Relaxed structures from a DFT study of CH3NC(CH2)NCH2 adsorbed on Ru(10-11)

They can include metastable forms and reference structures, such as a clean host or a free molecule. Learned potentials proposed many of the starting structures, and made any amorphous part.

A slab (C4H7N2Ru56), relaxed in rev-vdW-DF2 with the first 28 atoms held:
69
Lattice="9.7555 0 0 -4.8777 9.4871 0 0 0 25" pbc="T T F"
Ru 3.493 0 6
Ru 8.371 1.355 6
Ru 3.493 2.711 6
Ru -1.385 4.066 6
Ru 3.493 5.421 6
Ru -1.385 6.777 6
Ru 3.493 8.132 6
Ru 0.866 0 6.343
Ru 5.743 1.355 6.343
Ru 0.866 2.711 6.343
Ru 5.744 4.066 6.343
Ru 0.866 5.421 6.343
Ru 5.744 6.777 6.343
Ru 0.866 8.132 6.343
Ru 7.241 0 8.058
Ru 2.363 1.355 8.058
Ru 7.241 2.711 8.058
Ru 2.363 4.066 8.058
Ru -2.515 5.421 8.058
Ru 2.363 6.777 8.058
Ru -2.515 8.132 8.058
Ru 4.614 0 8.401
Ru -0.264 1.355 8.401
Ru 4.614 2.711 8.401
Ru -0.264 4.066 8.401
Ru 4.614 5.421 8.401
Ru -0.264 6.777 8.401
Ru 4.614 8.132 8.401
Ru 1.227 5.429 10.149
Ru 1.233 8.135 10.147
Ru 1.229 0.001 10.158
Ru 6.094 1.359 10.152
Ru 1.209 2.719 10.154
Ru 6.098 4.064 10.158
Ru 6.104 6.792 10.155
Ru 3.461 1.359 10.486
Ru 8.342 2.716 10.501
Ru 3.481 4.08 10.483
Ru -1.421 5.423 10.478
Ru 3.495 6.783 10.471
Ru -1.399 8.155 10.451
Ru 3.484 9.482 10.502
Ru 0.133 1.379 12.146
Ru 5.005 2.678 12.141
Ru 0.154 4.081 12.135
Ru 4.965 5.406 12.123
Ru 0.11 6.784 12.117
Ru 0.147 9.478 12.131
Ru 5.018 8.169 12.204
Ru 2.39 0.033 12.43
Ru 7.217 1.343 12.425
Ru 2.346 2.717 12.421
Ru 7.265 4.063 12.469
Ru 2.336 5.381 12.501
Ru -2.459 6.724 12.459
Ru 2.339 8.183 12.505
N 2.986 6.776 13.949
C 4.428 6.863 14.092
N 5.094 5.652 14.158
C 6.526 5.652 14.211
C 5.013 8.146 14.385
H 6.865 4.596 14.464
H 4.331 8.916 14.754
H -3.761 8.164 14.865
H -2.75 6.299 14.974
H 1.215 6.681 15.093
C 2.298 6.735 15.259
H 2.63 5.849 15.824
H 2.532 7.642 15.842

A slab (C4H7N2Ru56), relaxed in rev-vdW-DF2 with the first 28 atoms held:
69
Lattice="9.7555 0 0 -4.8777 9.4871 0 0 0 25" pbc="T T F"
Ru 3.493 0 6
Ru 8.371 1.355 6
Ru 3.493 2.711 6
Ru -1.385 4.066 6
Ru 3.493 5.421 6
Ru -1.385 6.777 6
Ru 3.493 8.132 6
Ru 0.866 0 6.343
Ru 5.743 1.355 6.343
Ru 0.866 2.711 6.343
Ru 5.744 4.066 6.343
Ru 0.866 5.421 6.343
Ru 5.744 6.777 6.343
Ru 0.866 8.132 6.343
Ru 7.241 0 8.058
Ru 2.363 1.355 8.058
Ru 7.241 2.711 8.058
Ru 2.363 4.066 8.058
Ru -2.515 5.421 8.058
Ru 2.363 6.777 8.058
Ru -2.515 8.132 8.058
Ru 4.614 0 8.401
Ru -0.264 1.355 8.401
Ru 4.614 2.711 8.401
Ru -0.264 4.066 8.401
Ru 4.614 5.421 8.401
Ru -0.264 6.777 8.401
Ru 4.614 8.132 8.401
Ru 6.111 1.348 10.137
Ru 6.114 4.078 10.143
Ru 6.117 6.789 10.135
Ru 1.21 8.128 10.144
Ru 1.204 0.011 10.151
Ru 1.235 2.72 10.168
Ru 1.216 5.421 10.176
Ru 8.346 0.005 10.487
Ru 3.476 1.358 10.478
Ru 8.355 2.71 10.486
Ru 3.478 4.066 10.469
Ru -1.417 5.424 10.489
Ru 3.477 6.764 10.482
Ru -1.414 8.141 10.489
Ru 0.152 1.381 12.145
Ru 5.028 2.679 12.086
Ru 0.07 4.06 12.143
Ru 0.116 6.782 12.15
Ru 5 8.165 12.129
Ru 0.116 9.473 12.135
Ru 5.013 5.513 12.192
Ru 2.339 0.011 12.424
Ru 7.262 1.278 12.417
Ru -2.501 6.845 12.439
Ru 2.323 8.129 12.411
Ru 2.393 2.671 12.514
Ru 7.199 4.012 12.528
Ru 2.346 5.456 12.527
N 5.552 3.398 13.924
N 3.168 4.089 13.955
C 4.581 4.451 13.994
C 5.051 5.757 14.366
C 2.22 4.907 14.597
H 4.357 6.523 14.715
H 6.045 5.8 14.822
H 6.429 1.774 14.946
H 1.305 4.397 14.904
C 5.723 2.596 15.144
H 2.596 5.663 15.293
H 4.759 2.16 15.457
H 6.124 3.227 15.955

A slab (C4H7N2Ru56), relaxed in rev-vdW-DF2 with the first 28 atoms held:
69
Lattice="9.7555 0 0 -4.8777 9.4871 0 0 0 25" pbc="T T F"
Ru 3.493 0 6
Ru 8.371 1.355 6
Ru 3.493 2.711 6
Ru -1.385 4.066 6
Ru 3.493 5.421 6
Ru -1.385 6.777 6
Ru 3.493 8.132 6
Ru 0.866 0 6.343
Ru 5.743 1.355 6.343
Ru 0.866 2.711 6.343
Ru 5.744 4.066 6.343
Ru 0.866 5.421 6.343
Ru 5.744 6.777 6.343
Ru 0.866 8.132 6.343
Ru 7.241 0 8.058
Ru 2.363 1.355 8.058
Ru 7.241 2.711 8.058
Ru 2.363 4.066 8.058
Ru -2.515 5.421 8.058
Ru 2.363 6.777 8.058
Ru -2.515 8.132 8.058
Ru 4.614 0 8.401
Ru -0.264 1.355 8.401
Ru 4.614 2.711 8.401
Ru -0.264 4.066 8.401
Ru 4.614 5.421 8.401
Ru -0.264 6.777 8.401
Ru 4.614 8.132 8.401
Ru 1.213 2.712 10.145
Ru 1.242 5.417 10.137
Ru 6.099 6.798 10.134
Ru 1.24 8.125 10.143
Ru -3.679 9.48 10.107
Ru 6.119 1.377 10.161
Ru 6.099 4.079 10.154
Ru 8.342 0 10.501
Ru 3.477 1.348 10.497
Ru 8.349 2.729 10.457
Ru 3.472 4.078 10.487
Ru -1.406 5.431 10.481
Ru 3.477 6.777 10.497
Ru -1.414 8.151 10.474
Ru 0.161 1.344 12.128
Ru 4.997 2.755 12.147
Ru 0.127 4.046 12.126
Ru 0.11 6.738 12.104
Ru 5.064 8.146 12.136
Ru 0.136 9.455 12.107
Ru 5.068 5.461 12.154
Ru 2.34 2.744 12.42
Ru 7.221 4.062 12.426
Ru 2.372 5.395 12.426
Ru 7.237 1.375 12.509
Ru 2.34 8.102 12.498
Ru 2.357 0.066 12.597
Ru -2.473 6.787 12.58
N -0.776 7.191 13.899
N 0.886 8.944 14.006
C -0.472 8.591 14.098
C 6.307 0.75 14.364
C -1.557 9.442 14.545
H 5.579 1.442 14.813
H 3.592 0.94 14.933
H -0.767 5.336 14.89
H 7.202 0.639 15.001
C -0.585 6.393 15.123
H -2.322 8.932 15.146
H 0.449 6.509 15.491
H -1.289 6.722 15.908

A slab (C4H7N2Ru56), relaxed in rev-vdW-DF2 with the first 28 atoms held:
69
Lattice="9.7555 0 0 -4.8777 9.4871 0 0 0 25" pbc="T T F"
Ru 3.493 0 6
Ru 8.371 1.355 6
Ru 3.493 2.711 6
Ru -1.385 4.066 6
Ru 3.493 5.421 6
Ru -1.385 6.777 6
Ru 3.493 8.132 6
Ru 0.866 0 6.343
Ru 5.743 1.355 6.343
Ru 0.866 2.711 6.343
Ru 5.744 4.066 6.343
Ru 0.866 5.421 6.343
Ru 5.744 6.777 6.343
Ru 0.866 8.132 6.343
Ru 7.241 0 8.058
Ru 2.363 1.355 8.058
Ru 7.241 2.711 8.058
Ru 2.363 4.066 8.058
Ru -2.515 5.421 8.058
Ru 2.363 6.777 8.058
Ru -2.515 8.132 8.058
Ru 4.614 0 8.401
Ru -0.264 1.355 8.401
Ru 4.614 2.711 8.401
Ru -0.264 4.066 8.401
Ru 4.614 5.421 8.401
Ru -0.264 6.777 8.401
Ru 4.614 8.132 8.401
Ru 1.23 0.009 10.139
Ru 6.09 1.36 10.149
Ru 6.111 4.074 10.139
Ru 1.214 2.721 10.151
Ru 1.232 5.424 10.152
Ru 6.108 6.784 10.168
Ru 1.232 8.141 10.151
Ru 3.47 1.373 10.488
Ru 8.347 2.705 10.487
Ru 3.487 4.093 10.501
Ru -1.403 5.411 10.455
Ru 3.468 6.782 10.498
Ru -1.406 8.153 10.456
Ru 3.488 9.471 10.499
Ru 5.001 0.003 12.138
Ru 0.123 1.36 12.147
Ru 5.003 2.723 12.146
Ru 0.128 4.071 12.137
Ru 0.08 6.782 12.121
Ru 5.001 5.446 12.195
Ru 5.001 8.122 12.196
Ru 2.358 0.043 12.418
Ru 7.211 1.352 12.42
Ru 2.335 2.719 12.424
Ru 7.239 4.038 12.417
Ru 2.338 5.394 12.495
Ru -2.455 6.782 12.494
Ru 2.337 8.172 12.495
N 4.903 6.783 13.834
N 2.55 6.784 14.109
C 6.264 6.774 14.328
H 0.477 6.784 14.517
C 3.821 6.787 14.74
H 6.497 5.86 14.905
H -3.245 7.682 14.908
C 1.431 6.787 15.071
H 1.462 5.887 15.708
H 1.46 7.692 15.701
C 4.018 6.794 16.079
H 5.027 6.798 16.481
H 3.197 6.798 16.788

A slab (C4H7N2Ru56), relaxed in rev-vdW-DF2 with the first 28 atoms held:
69
Lattice="9.7555 0 0 -4.8777 9.4871 0 0 0 25" pbc="T T F"
Ru 3.493 0 6
Ru 8.371 1.355 6
Ru 3.493 2.711 6
Ru -1.385 4.066 6
Ru 3.493 5.421 6
Ru -1.385 6.777 6
Ru 3.493 8.132 6
Ru 0.866 0 6.343
Ru 5.743 1.355 6.343
Ru 0.866 2.711 6.343
Ru 5.744 4.066 6.343
Ru 0.866 5.421 6.343
Ru 5.744 6.777 6.343
Ru 0.866 8.132 6.343
Ru 7.241 0 8.058
Ru 2.363 1.355 8.058
Ru 7.241 2.711 8.058
Ru 2.363 4.066 8.058
Ru -2.515 5.421 8.058
Ru 2.363 6.777 8.058
Ru -2.515 8.132 8.058
Ru 4.614 0 8.401
Ru -0.264 1.355 8.401
Ru 4.614 2.711 8.401
Ru -0.264 4.066 8.401
Ru 4.614 5.421 8.401
Ru -0.264 6.777 8.401
Ru 4.614 8.132 8.401
Ru 1.225 0.003 10.143
Ru 6.093 1.371 10.119
Ru 6.108 4.058 10.133
Ru 1.225 2.714 10.165
Ru 1.221 5.422 10.155
Ru 6.093 6.78 10.151
Ru 1.218 8.146 10.154
Ru 8.352 0.019 10.491
Ru 3.466 1.355 10.485
Ru 8.347 2.722 10.487
Ru 3.483 4.07 10.478
Ru -1.403 5.415 10.507
Ru 3.471 6.779 10.481
Ru -1.418 8.134 10.487
Ru 5.051 0.015 12.145
Ru 5.034 2.705 12.128
Ru 5.003 5.424 12.131
Ru 0.146 6.801 12.125
Ru 5.015 8.122 12.136
Ru 0.118 1.35 12.169
Ru 0.185 4.055 12.186
Ru 2.417 2.674 12.449
Ru 2.388 5.48 12.424
Ru -2.527 6.813 12.442
Ru 2.352 8.129 12.425
Ru -2.513 9.477 12.419
Ru 7.229 1.342 12.533
Ru 7.211 4.12 12.552
N 8.801 1.78 13.901
C -0.841 3.202 14.141
C 0.474 3.779 14.313
N 7.71 3.788 14.514
C -2.191 5.167 14.514
H 1.26 3.058 14.605
H -1.299 5.808 14.596
H 0.549 4.722 14.864
H 3.943 9.409 14.886
C 8.895 0.987 15.14
H 6.681 5.51 15.055
H 0.109 1.169 15.637
H 8.078 1.266 15.826
